Relaxed structures: I-42d AgGaS2(101) on R-3m LiRhO2(10-14)

2 cells of AgGaS2(101) on 4 of LiRhO2(10-14), with [010] along [20-2-1]; the film is strained by +2.9% and +1.6% in the plane and −2.4% along its normal. The learned potential PET-MAD placed the film on the substrate, for up to three pairs of terminations. DFT then relaxed up to 6 Å on each side of the interface, with the rest of the substrate held and the rest of the film rigid, and the same atoms of each slab alone.

The interface (20 Ag, 20 Ga, 36 Li, 72 O, 36 Rh and 40 S atoms), relaxed in r2SCAN+rVV10:
224
Lattice="0 5.8283 0 -12.1373 0 0 0 0 56" pbc="T T F"
Rh -9.107 1.934 7.124
Rh -6.073 1.934 7.124
Rh -3.039 1.934 7.124
Rh -0.005 1.934 7.124
O -10.624 0.586 7.169
O -7.59 0.586 7.169
O -4.555 0.586 7.169
O -1.521 0.586 7.169
O -10.624 3.357 7.185
O -7.59 3.357 7.185
O -4.556 3.357 7.185
O -1.521 3.357 7.185
Li -9.107 4.983 7.168
Li -6.072 4.983 7.168
Li -3.038 4.983 7.168
Li -0.004 4.983 7.168
O -9.103 2.118 9.101
O -6.069 2.118 9.101
O -3.035 2.118 9.101
O 0 2.118 9.101
Li -10.632 0.556 9.167
Li -7.598 0.556 9.167
Li -4.563 0.556 9.167
Li -1.529 0.556 9.167
Rh -10.621 3.495 9.225
Rh -7.587 3.495 9.225
Rh -4.552 3.495 9.225
Rh -1.518 3.495 9.225
O -9.103 4.878 9.287
O -6.069 4.878 9.287
O -3.034 4.878 9.287
O 0 4.878 9.287
O -10.619 3.695 11.311
O -7.584 3.695 11.311
O -4.55 3.695 11.311
O -1.516 3.695 11.311
Rh -9.103 5.09 11.325
Rh -6.068 5.09 11.325
Rh -3.034 5.09 11.325
Rh 0 5.09 11.325
O -10.619 0.66 11.359
O -7.584 0.66 11.359
O -4.55 0.66 11.359
O -1.516 0.66 11.359
Li -9.116 2.197 11.391
Li -6.082 2.197 11.391
Li -3.048 2.197 11.391
Li -0.013 2.197 11.391
Rh -10.62 0.844 13.416
Rh -7.586 0.844 13.416
Rh -4.551 0.844 13.416
Rh -1.517 0.844 13.416
Li -10.62 3.758 13.416
Li -7.586 3.758 13.416
Li -4.551 3.758 13.416
Li -1.517 3.758 13.416
O -9.103 5.278 13.368
O -6.069 5.278 13.368
O -3.034 5.278 13.368
O 0 5.278 13.368
O -9.103 2.237 13.464
O -6.069 2.237 13.464
O -3.034 2.237 13.464
O 0 2.237 13.464
O -10.62 1.03 15.468
O -7.586 1.03 15.468
O -4.551 1.03 15.468
O -1.517 1.03 15.468
Rh -9.103 2.424 15.516
Rh -6.069 2.424 15.516
Rh -3.034 2.424 15.516
Rh 0 2.424 15.516
Li -9.103 5.338 15.516
Li -6.069 5.338 15.516
Li -3.034 5.338 15.516
Li 0 5.338 15.516
O -10.62 3.817 15.564
O -7.586 3.817 15.564
O -4.551 3.817 15.564
O -1.517 3.817 15.564
Li -10.62 1.089 17.616
Li -7.586 1.089 17.616
Li -4.551 1.089 17.616
Li -1.517 1.089 17.616
O -9.103 2.61 17.568
O -6.069 2.61 17.568
O -3.034 2.61 17.568
O 0 2.61 17.568
Rh -10.62 4.003 17.616
Rh -7.586 4.003 17.616
Rh -4.551 4.003 17.616
Rh -1.517 4.003 17.616
O -9.103 5.397 17.664
O -6.069 5.397 17.664
O -3.034 5.397 17.664
O 0 5.397 17.664
O -10.609 1.145 19.71
O -4.554 1.145 19.724
O -1.52 1.145 19.747
Li -9.12 2.645 19.656
Li -6.053 2.646 19.664
Li -3.02 2.631 19.689
Li -0.027 2.649 19.72
O -10.601 4.201 19.659
O -7.581 4.181 19.679
O -4.561 4.19 19.664
O -1.518 4.195 19.662
Rh -12.136 5.591 19.701
Rh -9.093 5.587 19.721
Rh -6.065 5.583 19.725
Rh -3.034 5.588 19.711
O -7.575 1.164 19.872
Li -1.517 4.162 21.711
O -12.135 5.79 21.733
Rh -10.617 1.346 21.786
Rh -1.513 1.337 21.843
Rh -4.532 1.363 21.81
O -0.028 2.738 21.821
Li -10.734 4.236 21.766
Li -4.425 4.235 21.795
O -9.112 5.772 21.758
O -6.026 5.776 21.76
O -3.033 5.789 21.754
Rh -7.574 1.293 21.901
O -2.985 2.752 21.93
Li -7.626 4.242 21.865
O -9.05 2.662 21.969
O -6.099 2.672 21.983
O -10.627 4.236 23.68
O -4.523 4.191 23.72
Li -5.981 5.507 23.748
O -10.647 1.478 23.768
O -4.491 1.522 23.782
Li -12.119 5.729 23.791
O -1.484 1.467 23.888
Rh -9.133 2.948 23.93
Rh -6.048 2.933 23.948
O -7.591 4.235 23.877
Li -9.294 5.621 23.88
Li -3.154 5.724 23.884
Rh -12.082 2.87 23.956
Rh -3.042 2.869 24.037
O -7.609 1.473 24.133
O -1.482 4.337 24.326
S -5.435 0.065 26.044
Ga -7.445 1.014 26.014
S -11.539 3.008 26.143
Ga -1.359 4.175 26.225
S -3.26 2.913 26.406
S -9.376 5.748 26.494
Ga -5.159 4.05 27.23
Ga -11.121 1.122 27.337
S -7.002 2.735 27.522
S -0.886 5.741 27.78
Ag -3.026 1.251 28.371
Ag -8.897 4.177 28.451
S -4.563 5.192 29.134
S -10.574 2.368 29.171
Ag -6.319 1.242 29.545
Ag -0.305 4.046 29.683
S -2.28 2.558 30.455
S -8.285 5.533 30.494
Ga -10.05 1.09 30.957
Ga -3.981 4.004 30.957
S -5.862 2.817 31.551
S -11.93 5.731 31.551
Ga -1.672 1.09 32.149
Ga -7.74 4.005 32.149
S -9.478 2.568 32.61
S -3.409 5.483 32.61
Ag -5.421 1.04 33.339
Ag -11.49 3.954 33.339
S -1.226 2.352 33.998
S -7.295 5.266 33.998
Ag -9.168 1.039 34.652
Ag -3.099 3.953 34.652
S -5.112 2.565 35.385
S -11.18 5.479 35.385
Ga -0.779 1.09 35.848
Ga -6.848 4.004 35.848
S -8.728 2.817 36.442
S -2.659 5.731 36.442
Ga -4.538 1.09 37.04
Ga -10.607 4.005 37.04
S -0.207 2.568 37.501
S -6.275 5.483 37.501
Ag -8.288 1.04 38.23
Ag -2.219 3.954 38.23
S -4.093 2.352 38.889
S -10.161 5.266 38.889
Ag -12.035 1.039 39.543
Ag -5.966 3.953 39.543
S -7.978 2.565 40.276
S -1.909 5.479 40.276
Ga -3.646 1.09 40.739
Ga -9.714 4.004 40.739
S -11.595 2.817 41.333
S -5.526 5.731 41.333
Ga -7.404 1.09 41.931
Ga -1.336 4.005 41.931
S -3.073 2.568 42.392
S -9.142 5.483 42.392
Ag -11.154 1.04 43.121
Ag -5.085 3.954 43.121
S -6.959 2.352 43.78
S -0.89 5.266 43.78
Ag -2.724 1.075 44.46
Ag -8.792 3.989 44.46
S -10.781 2.567 45.157
S -4.712 5.481 45.157
Ga -6.431 1.101 45.613
Ga -0.362 4.015 45.613
S -2.244 2.847 46.24
S -8.313 5.761 46.24
Ga -10.147 1.195 46.919
Ga -4.078 4.109 46.919
S -5.929 2.698 47.218
S -11.998 5.612 47.218
Ag -2.179 0.795 47.649
Ag -8.248 3.709 47.649
Ag -4.917 0.973 48.465
Ag -10.986 3.887 48.465
S -9.617 2.041 48.918
S -3.548 4.955 48.918

The strained slab of I-42d AgGaS2(101) alone (20 Ag, 20 Ga and 40 S atoms), relaxed in r2SCAN+rVV10:
80
Lattice="0 5.8283 0 -12.1373 0 0 0 0 38.4" pbc="T T F"
S -11.645 2.601 7.572
S -5.575 5.517 7.573
S -3.161 2.776 8.365
S -9.23 5.69 8.366
Ga -7.194 0.745 8.602
Ga -1.125 3.658 8.6
Ga -10.996 1.101 9.116
Ga -4.926 4.015 9.116
S -6.774 2.656 9.683
S -0.704 5.567 9.684
Ag -2.767 1.155 10.291
Ag -8.838 4.071 10.293
S -10.539 2.318 11.02
S -4.469 5.232 11.02
Ag -6.318 1.037 11.647
Ag -0.25 3.95 11.65
S -2.255 2.552 12.394
S -8.323 5.468 12.394
Ga -10.039 1.084 12.866
Ga -3.97 3.998 12.866
S -5.851 2.812 13.461
S -11.919 5.726 13.461
Ga -1.661 1.085 14.059
Ga -7.729 3.999 14.059
S -9.467 2.563 14.519
S -3.398 5.477 14.519
Ag -5.41 1.034 15.248
Ag -11.479 3.948 15.248
S -1.215 2.346 15.908
S -7.284 5.26 15.908
Ag -9.157 1.033 16.562
Ag -3.088 3.947 16.562
S -5.101 2.559 17.295
S -11.169 5.474 17.295
Ga -0.768 1.084 17.757
Ga -6.837 3.998 17.757
S -8.717 2.812 18.352
S -2.648 5.726 18.352
Ga -4.527 1.085 18.95
Ga -10.596 3.999 18.95
S -0.196 2.563 19.41
S -6.264 5.477 19.41
Ag -8.277 1.034 20.14
Ag -2.208 3.948 20.14
S -4.082 2.346 20.799
S -10.15 5.26 20.799
Ag -12.024 1.033 21.453
Ag -5.955 3.947 21.453
S -7.967 2.559 22.186
S -1.899 5.474 22.186
Ga -3.635 1.084 22.649
Ga -9.703 3.998 22.649
S -11.584 2.812 23.243
S -5.515 5.726 23.243
Ga -7.393 1.085 23.841
Ga -1.325 3.999 23.841
S -3.062 2.563 24.302
S -9.131 5.477 24.302
Ag -11.143 1.034 25.031
Ag -5.074 3.948 25.031
S -6.948 2.346 25.69
S -0.879 5.26 25.69
Ag -2.713 1.069 26.369
Ag -8.781 3.983 26.369
S -10.77 2.561 27.067
S -4.701 5.475 27.067
Ga -6.42 1.095 27.523
Ga -0.351 4.009 27.523
S -2.233 2.841 28.15
S -8.302 5.755 28.15
Ga -10.136 1.189 28.828
Ga -4.067 4.103 28.828
S -5.918 2.692 29.128
S -11.987 5.606 29.128
Ag -2.168 0.79 29.559
Ag -8.237 3.704 29.559
Ag -4.906 0.968 30.375
Ag -10.975 3.882 30.375
S -9.606 2.036 30.828
S -3.537 4.95 30.828

The interface (20 Ag, 20 Ga, 36 Li, 72 O, 36 Rh and 40 S atoms), relaxed in r2SCAN+rVV10:
224
Lattice="0 5.8283 0 -12.1373 0 0 0 0 56" pbc="T T F"
O -10.624 0.586 7.035
O -7.59 0.586 7.035
O -4.555 0.586 7.035
O -1.521 0.586 7.035
Rh -9.107 1.934 6.99
Rh -6.073 1.934 6.99
Rh -3.039 1.934 6.99
Rh -0.005 1.934 6.99
Li -9.107 4.983 7.035
Li -6.072 4.983 7.035
Li -3.038 4.983 7.035
Li -0.004 4.983 7.035
O -10.624 3.357 7.051
O -7.59 3.357 7.051
O -4.556 3.357 7.051
O -1.521 3.357 7.051
Li -10.632 0.556 9.033
Li -7.598 0.556 9.033
Li -4.563 0.556 9.033
Li -1.529 0.556 9.033
O -9.103 2.118 8.967
O -6.069 2.118 8.967
O -3.035 2.118 8.967
O 0 2.118 8.967
Rh -10.621 3.495 9.091
Rh -7.587 3.495 9.091
Rh -4.552 3.495 9.091
Rh -1.518 3.495 9.091
O -9.103 4.878 9.154
O -6.069 4.878 9.154
O -3.034 4.878 9.154
O 0 4.878 9.154
O -10.619 0.66 11.226
O -7.584 0.66 11.226
O -4.55 0.66 11.226
O -1.516 0.66 11.226
O -10.619 3.695 11.178
O -7.584 3.695 11.178
O -4.55 3.695 11.178
O -1.516 3.695 11.178
Rh -9.103 5.09 11.192
Rh -6.068 5.09 11.192
Rh -3.034 5.09 11.192
Rh 0 5.09 11.192
Li -9.116 2.197 11.257
Li -6.082 2.197 11.257
Li -3.048 2.197 11.257
Li -0.013 2.197 11.257
O -9.103 5.278 13.235
O -6.069 5.278 13.235
O -3.034 5.278 13.235
O 0 5.278 13.235
Rh -10.62 0.844 13.282
Rh -7.586 0.844 13.282
Rh -4.551 0.844 13.282
Rh -1.517 0.844 13.282
O -9.103 2.237 13.33
O -6.069 2.237 13.33
O -3.034 2.237 13.33
O 0 2.237 13.33
Li -10.62 3.758 13.282
Li -7.586 3.758 13.282
Li -4.551 3.758 13.282
Li -1.517 3.758 13.282
O -10.62 1.03 15.335
O -7.586 1.03 15.335
O -4.551 1.03 15.335
O -1.517 1.03 15.335
Rh -9.103 2.424 15.382
Rh -6.069 2.424 15.382
Rh -3.034 2.424 15.382
Rh 0 2.424 15.382
O -10.62 3.817 15.43
O -7.586 3.817 15.43
O -4.551 3.817 15.43
O -1.517 3.817 15.43
Li -9.103 5.338 15.382
Li -6.069 5.338 15.382
Li -3.034 5.338 15.382
Li 0 5.338 15.382
O -9.103 2.61 17.435
O -6.069 2.61 17.435
O -3.034 2.61 17.435
O 0 2.61 17.435
Li -10.62 1.089 17.482
Li -7.586 1.089 17.482
Li -4.551 1.089 17.482
Li -1.517 1.089 17.482
Rh -10.62 4.003 17.482
Rh -7.586 4.003 17.482
Rh -4.551 4.003 17.482
Rh -1.517 4.003 17.482
O -9.103 5.397 17.53
O -6.069 5.397 17.53
O -3.034 5.397 17.53
O 0 5.397 17.53
Li -6.071 2.623 19.501
Li -3.006 2.628 19.542
Li -0.004 2.612 19.499
O -10.627 4.186 19.538
O -7.587 4.194 19.533
O -4.548 4.182 19.535
O -1.51 4.175 19.538
O -10.632 1.149 19.645
O -7.585 1.142 19.601
O -4.535 1.144 19.585
O -1.52 1.15 19.625
Li -9.126 2.664 19.596
Rh -9.108 5.586 19.58
Rh -6.064 5.583 19.571
Rh -3.027 5.575 19.578
Rh -0.003 5.577 19.592
Li -4.512 4.168 21.627
O -9.098 5.795 21.616
O -6.052 5.785 21.603
O -3.033 5.774 21.623
O -0.008 5.754 21.639
Rh -10.615 1.328 21.729
Rh -7.588 1.347 21.672
Rh -4.548 1.339 21.668
Rh -1.506 1.324 21.723
Li -7.641 4.244 21.687
O -9.119 2.726 21.771
O -6.051 2.694 21.772
Li -10.612 4.221 21.75
Li -1.531 4.188 21.788
O -12.133 2.682 21.911
O -3.02 2.76 21.87
Li -3.108 5.538 23.597
O -1.454 1.348 23.728
O -4.642 1.385 23.652
O -7.591 1.518 23.685
O -7.543 4.286 23.695
Li -12.029 5.657 23.708
Li -9.146 5.695 23.747
Li -6.192 5.723 23.652
O -10.539 1.471 23.769
Rh -6.072 2.923 23.783
O -10.646 4.25 23.79
Rh -12.105 2.843 23.899
Rh -9.068 2.961 23.87
O -1.553 4.093 23.916
Rh -3.033 2.629 23.975
O -4.49 4.14 24.013
S -3.352 1.288 25.987
Ag -1.964 5.103 25.986
S -8.805 2.93 26.142
Ag -6.436 1.934 26.172
Ag -4.801 4.283 26.248
Ag -11.047 2.033 26.745
S -0.879 3.371 27.411
S -6.645 5.821 27.651
Ga -8.568 4.542 27.764
Ga -2.614 1.927 27.978
S -10.453 0.019 28.241
S -4.495 3.154 28.566
Ga -6.316 1.8 29.118
Ga -0.142 4.76 29.09
S -1.873 0.41 29.542
S -8.073 3.192 29.595
Ag -10.047 1.677 30.146
Ag -3.833 4.84 30.321
S -5.713 0.579 30.934
S -11.781 3.493 30.934
Ag -1.517 1.892 31.588
Ag -7.586 4.806 31.588
S -9.598 0.366 32.321
S -3.53 3.28 32.321
Ga -5.266 1.841 32.784
Ga -11.334 4.755 32.784
S -1.077 0.114 33.378
S -7.146 3.028 33.378
Ga -9.025 1.841 33.976
Ga -2.956 4.755 33.976
S -4.693 0.363 34.437
S -10.762 3.277 34.437
Ag -0.637 1.892 35.166
Ag -6.706 4.806 35.166
S -8.579 0.579 35.825
S -2.511 3.493 35.825
Ag -4.384 1.892 36.48
Ag -10.453 4.806 36.48
S -0.327 0.366 37.212
S -6.396 3.28 37.212
Ga -8.132 1.841 37.675
Ga -2.063 4.755 37.675
S -3.944 0.114 38.269
S -10.013 3.028 38.269
Ga -11.891 1.841 38.867
Ga -5.822 4.755 38.867
S -7.56 0.363 39.328
S -1.491 3.277 39.328
Ag -3.503 1.892 40.057
Ag -9.572 4.806 40.057
S -11.446 0.579 40.716
S -5.377 3.493 40.716
Ag -7.25 1.892 41.371
Ag -1.182 4.806 41.371
S -3.194 0.366 42.103
S -9.262 3.28 42.103
Ga -10.999 1.841 42.566
Ga -4.93 4.755 42.566
S -6.81 0.114 43.16
S -0.742 3.028 43.16
Ga -2.62 1.841 43.758
Ga -8.689 4.755 43.758
S -10.426 0.363 44.219
S -4.358 3.277 44.219
Ag -6.359 1.881 44.984
Ag -0.29 4.795 44.984
S -2.137 0.603 45.605
S -8.205 3.517 45.605
Ag -9.919 1.772 46.316
Ag -3.85 4.686 46.316
S -5.911 0.264 46.948
S -11.979 3.178 46.948
Ga -1.691 1.822 47.511
Ga -7.76 4.737 47.511
Ga -5.495 2.18 48.022
Ga -11.564 5.094 48.022
S -9.529 0.151 48.245
S -3.46 3.065 48.245
S -1.049 0.317 49.051
S -7.118 3.231 49.051

The strained slab of I-42d AgGaS2(101) alone (20 Ag, 20 Ga and 40 S atoms), relaxed in r2SCAN+rVV10:
80
Lattice="0 5.8283 0 -12.1373 0 0 0 0 38.4" pbc="T T F"
S -3.111 0.796 7.582
S -9.18 3.711 7.582
Ag -7.818 1.842 7.98
Ag -1.75 4.756 7.98
Ag -10.55 2.027 8.835
Ag -4.482 4.941 8.835
S -6.789 0.154 9.264
S -0.72 3.067 9.264
Ga -2.558 1.643 9.57
Ga -8.626 4.557 9.57
S -4.398 2.903 10.242
S -10.466 5.817 10.242
Ga -6.278 1.735 10.874
Ga -0.209 4.65 10.874
S -1.919 0.278 11.331
S -7.987 3.192 11.331
Ag -9.979 1.757 12.015
Ag -3.91 4.671 12.015
S -5.743 0.491 12.711
S -11.811 3.406 12.711
Ag -1.547 1.804 13.366
Ag -7.616 4.718 13.366
S -9.628 0.278 14.098
S -3.559 3.192 14.098
Ga -5.295 1.753 14.561
Ga -11.364 4.667 14.561
S -1.107 0.026 15.155
S -7.176 2.94 15.155
Ga -9.054 1.753 15.753
Ga -2.986 4.667 15.753
S -4.723 0.275 16.214
S -10.792 3.189 16.214
Ag -0.667 1.804 16.943
Ag -6.736 4.718 16.943
S -8.609 0.491 17.602
S -2.541 3.406 17.602
Ag -4.414 1.804 18.257
Ag -10.482 4.718 18.257
S -0.357 0.278 18.989
S -6.426 3.192 18.989
Ga -8.162 1.753 19.452
Ga -2.093 4.667 19.452
S -3.974 0.026 20.046
S -10.042 2.94 20.046
Ga -11.921 1.753 20.644
Ga -5.852 4.667 20.644
S -7.59 0.275 21.105
S -1.521 3.189 21.105
Ag -3.533 1.804 21.834
Ag -9.602 4.718 21.834
S -11.476 0.491 22.494
S -5.407 3.406 22.494
Ag -7.28 1.804 23.148
Ag -1.212 4.718 23.148
S -3.224 0.278 23.88
S -9.292 3.192 23.88
Ga -11.028 1.753 24.343
Ga -4.96 4.667 24.343
S -6.84 0.026 24.938
S -0.771 2.94 24.938
Ga -2.65 1.753 25.535
Ga -8.719 4.667 25.535
S -10.456 0.275 25.996
S -4.387 3.189 25.996
Ag -6.388 1.793 26.761
Ag -0.32 4.707 26.761
S -2.167 0.516 27.382
S -8.235 3.43 27.382
Ag -9.949 1.685 28.093
Ag -3.88 4.599 28.093
S -5.94 0.176 28.725
S -12.009 3.09 28.725
Ga -1.721 1.735 29.288
Ga -7.79 4.649 29.288
Ga -5.525 2.092 29.799
Ga -11.594 5.006 29.799
S -9.559 0.064 30.022
S -3.49 2.978 30.022
S -1.079 0.229 30.828
S -7.147 3.143 30.828
